Relaxed structures from a DFT study of CH2 adsorbed on Al/Ni-terminated NiAl(110)

They can include metastable forms and reference structures, such as a clean host or a free molecule. Learned potentials proposed many of the starting structures, and made any amorphous part.

A slab (Al32CH2Ni32), relaxed in rev-vdW-DF2 with the first 32 atoms held:
67
Lattice="9.9787 0 0 -3.3262 9.408 0 0 0 22.5" pbc="T T F"
Ni 0 0 6
Al 2.495 0 6
Ni 4.989 0 6
Al 7.484 0 6
Al -0.832 2.352 6
Ni 1.663 2.352 6
Al 4.158 2.352 6
Ni 6.652 2.352 6
Ni -1.663 4.704 6
Al 0.832 4.704 6
Ni 3.326 4.704 6
Al 5.821 4.704 6
Al -2.495 7.056 6
Ni 0 7.056 6
Al 2.495 7.056 6
Ni 4.989 7.056 6
Al 0.832 1.176 8.037
Ni 3.326 1.176 8.037
Al 5.821 1.176 8.037
Ni 8.316 1.176 8.037
Ni 0 3.528 8.037
Al 2.495 3.528 8.037
Ni 4.989 3.528 8.037
Al 7.484 3.528 8.037
Al -0.832 5.88 8.037
Ni 1.663 5.88 8.037
Al 4.158 5.88 8.037
Ni 6.653 5.88 8.037
Ni -1.663 8.232 8.037
Al 0.832 8.232 8.037
Ni 3.326 8.232 8.037
Al 5.821 8.232 8.037
Al 2.478 0.011 10.047
Ni 9.969 0.006 10.022
Ni 6.651 2.345 10.03
Ni 1.655 2.357 10.019
Al 4.152 2.35 10.034
Ni -1.66 4.712 10.027
Al -2.494 7.065 10.035
Ni 0.006 7.075 10.034
Ni 1.653 9.397 10.024
Al 9.143 2.358 10.057
Al 0.846 4.728 10.08
Ni 3.351 4.737 10.081
Al 5.833 4.694 10.056
Al 2.494 7.049 10.055
Ni 4.973 7.022 10.066
Al 4.143 9.387 10.083
Ni 3.304 1.196 11.969
Ni 8.315 1.186 11.977
Ni 0 3.537 11.977
Ni 4.988 3.479 11.958
Ni 6.693 5.901 11.955
Ni -1.689 8.249 11.973
Ni 3.17 8.213 12.047
Al 5.812 1.171 12.146
Al 2.485 3.514 12.106
Al -0.849 5.889 12.148
Ni 1.599 5.957 12.065
Al 5.812 8.247 12.107
Al 0.815 1.189 12.16
Al 7.483 3.53 12.156
Al 0.749 8.296 12.154
Al 4.294 5.793 12.284
C 3.014 6.749 13.449
H 2.127 6.161 13.857
H 3.307 7.358 14.319

A slab (Al32CH2Ni32), relaxed in rev-vdW-DF2 with the first 32 atoms held:
67
Lattice="9.9787 0 0 -3.3262 9.408 0 0 0 22.5" pbc="T T F"
Ni 0 0 6
Al 2.495 0 6
Ni 4.989 0 6
Al 7.484 0 6
Al -0.832 2.352 6
Ni 1.663 2.352 6
Al 4.158 2.352 6
Ni 6.652 2.352 6
Ni -1.663 4.704 6
Al 0.832 4.704 6
Ni 3.326 4.704 6
Al 5.821 4.704 6
Al -2.495 7.056 6
Ni 0 7.056 6
Al 2.495 7.056 6
Ni 4.989 7.056 6
Al 0.832 1.176 8.037
Ni 3.326 1.176 8.037
Al 5.821 1.176 8.037
Ni 8.316 1.176 8.037
Ni 0 3.528 8.037
Al 2.495 3.528 8.037
Ni 4.989 3.528 8.037
Al 7.484 3.528 8.037
Al -0.832 5.88 8.037
Ni 1.663 5.88 8.037
Al 4.158 5.88 8.037
Ni 6.653 5.88 8.037
Ni -1.663 8.232 8.037
Al 0.832 8.232 8.037
Ni 3.326 8.232 8.037
Al 5.821 8.232 8.037
Ni 1.657 2.348 10.031
Ni -1.654 4.697 10.022
Ni 3.333 4.711 10.028
Al 5.829 4.708 10.034
Al -2.478 7.044 10.047
Ni 0.007 7.05 10.019
Ni 5.005 7.068 10.033
Al -0.832 9.401 10.034
Ni 6.645 9.395 10.023
Ni 5.012 0.035 10.081
Ni 6.626 2.326 10.066
Al 9.132 2.33 10.083
Al 4.144 2.361 10.056
Al 0.838 4.702 10.057
Al 2.512 7.079 10.081
Al 4.15 9.406 10.055
Ni 8.348 1.02 12.05
Ni 3.279 1.157 11.957
Ni 0.009 3.53 11.977
Ni 4.996 3.576 11.954
Ni 1.671 5.883 11.977
Ni 6.678 5.861 11.973
Ni -1.636 8.217 11.969
Al 0.829 1.165 12.146
Al 7.501 3.525 12.107
Al 4.172 5.868 12.149
Al 0.823 8.218 12.106
Ni 3.425 8.199 12.066
Al 2.497 3.528 12.156
Al -0.814 5.869 12.16
Al 5.91 8.174 12.154
Al 5.691 1.278 12.284
C 7.012 0.387 13.451
H 3.425 8.768 13.863
H 7.509 0.868 14.309

A slab (Al32CH2Ni32), relaxed in rev-vdW-DF2 with the first 32 atoms held:
67
Lattice="9.9787 0 0 -3.3262 9.408 0 0 0 22.5" pbc="T T F"
Ni 0 0 6
Al 2.495 0 6
Ni 4.989 0 6
Al 7.484 0 6
Al -0.832 2.352 6
Ni 1.663 2.352 6
Al 4.158 2.352 6
Ni 6.652 2.352 6
Ni -1.663 4.704 6
Al 0.832 4.704 6
Ni 3.326 4.704 6
Al 5.821 4.704 6
Al -2.495 7.056 6
Ni 0 7.056 6
Al 2.495 7.056 6
Ni 4.989 7.056 6
Al 0.832 1.176 8.037
Ni 3.326 1.176 8.037
Al 5.821 1.176 8.037
Ni 8.316 1.176 8.037
Ni 0 3.528 8.037
Al 2.495 3.528 8.037
Ni 4.989 3.528 8.037
Al 7.484 3.528 8.037
Al -0.832 5.88 8.037
Ni 1.663 5.88 8.037
Al 4.158 5.88 8.037
Ni 6.653 5.88 8.037
Ni -1.663 8.232 8.037
Al 0.832 8.232 8.037
Ni 3.326 8.232 8.037
Al 5.821 8.232 8.037
Ni 0.007 0.007 10.04
Ni 5.001 0.001 10.034
Al 4.165 2.347 10.038
Ni 6.653 2.34 10.039
Al -0.823 2.357 10.044
Ni 8.306 4.707 10.035
Al 2.493 7.045 10.043
Ni 4.986 7.047 10.04
Ni -0.006 7.064 10.036
Al 4.176 9.395 10.046
Al 2.507 0.013 10.085
Ni 1.689 2.347 10.054
Al 0.818 4.713 10.054
Ni 3.339 4.682 10.053
Al 5.813 4.689 10.084
Al 7.48 7.059 10.055
Ni 8.333 1.192 11.961
Ni -0.043 3.535 11.985
Ni 1.642 5.92 11.984
Ni 6.655 5.897 11.98
Ni -1.677 8.225 11.981
Ni 3.319 8.206 11.961
Al 5.885 1.123 12.115
Ni 3.366 1.276 12.074
Ni 4.897 3.467 12.074
Al 7.453 3.536 12.145
Al 2.392 3.602 12.12
Al 0.814 8.257 12.146
Al 0.84 1.184 12.163
Al -0.846 5.89 12.168
Al 4.153 5.871 12.163
Al 5.814 8.237 12.165
C 4.597 2.057 13.464
H 5.409 1.524 14.036
H 3.981 2.434 14.29

A slab (Al32CH2Ni32), relaxed in rev-vdW-DF2 with the first 32 atoms held:
67
Lattice="9.9787 0 0 -3.3262 9.408 0 0 0 22.5" pbc="T T F"
Ni 0 0 6
Al 2.495 0 6
Ni 4.989 0 6
Al 7.484 0 6
Al -0.832 2.352 6
Ni 1.663 2.352 6
Al 4.158 2.352 6
Ni 6.652 2.352 6
Ni -1.663 4.704 6
Al 0.832 4.704 6
Ni 3.326 4.704 6
Al 5.821 4.704 6
Al -2.495 7.056 6
Ni 0 7.056 6
Al 2.495 7.056 6
Ni 4.989 7.056 6
Al 0.832 1.176 8.037
Ni 3.326 1.176 8.037
Al 5.821 1.176 8.037
Ni 8.316 1.176 8.037
Ni 0 3.528 8.037
Al 2.495 3.528 8.037
Ni 4.989 3.528 8.037
Al 7.484 3.528 8.037
Al -0.832 5.88 8.037
Ni 1.663 5.88 8.037
Al 4.158 5.88 8.037
Ni 6.653 5.88 8.037
Ni -1.663 8.232 8.037
Al 0.832 8.232 8.037
Ni 3.326 8.232 8.037
Al 5.821 8.232 8.037
Ni 6.644 2.345 10.019
Al 4.16 2.356 10.039
Al 0.836 4.706 10.049
Ni 3.313 4.714 10.04
Ni 0 7.063 10.025
Al 2.497 7.063 10.041
Ni 4.992 7.053 10.031
Al 7.477 7.054 10.047
Ni 1.672 9.399 10.018
Al 4.15 9.395 10.034
Ni -0.003 0.029 10.075
Ni 1.674 2.333 10.052
Al -0.82 2.358 10.1
Ni -1.633 4.688 10.073
Al 5.822 4.702 10.056
Al -0.836 9.406 10.051
Ni 8.235 1.121 11.946
Ni 3.361 1.173 11.921
Ni 4.948 3.533 11.979
Ni -0.014 3.647 12.044
Ni 1.67 5.936 11.955
Ni 6.63 5.889 11.979
Ni -1.682 8.226 11.969
Ni 3.311 8.232 11.977
Al 7.437 3.525 12.131
Al -0.859 5.931 12.146
Al 5.8 1.181 12.17
Al 2.458 3.542 12.156
Al 4.144 5.887 12.174
Al 0.817 8.248 12.16
Al 5.8 8.227 12.177
Al 0.821 1.122 12.283
C 0.956 2.688 13.541
H 1.93 2.778 14.08
H 0.2 2.886 14.318
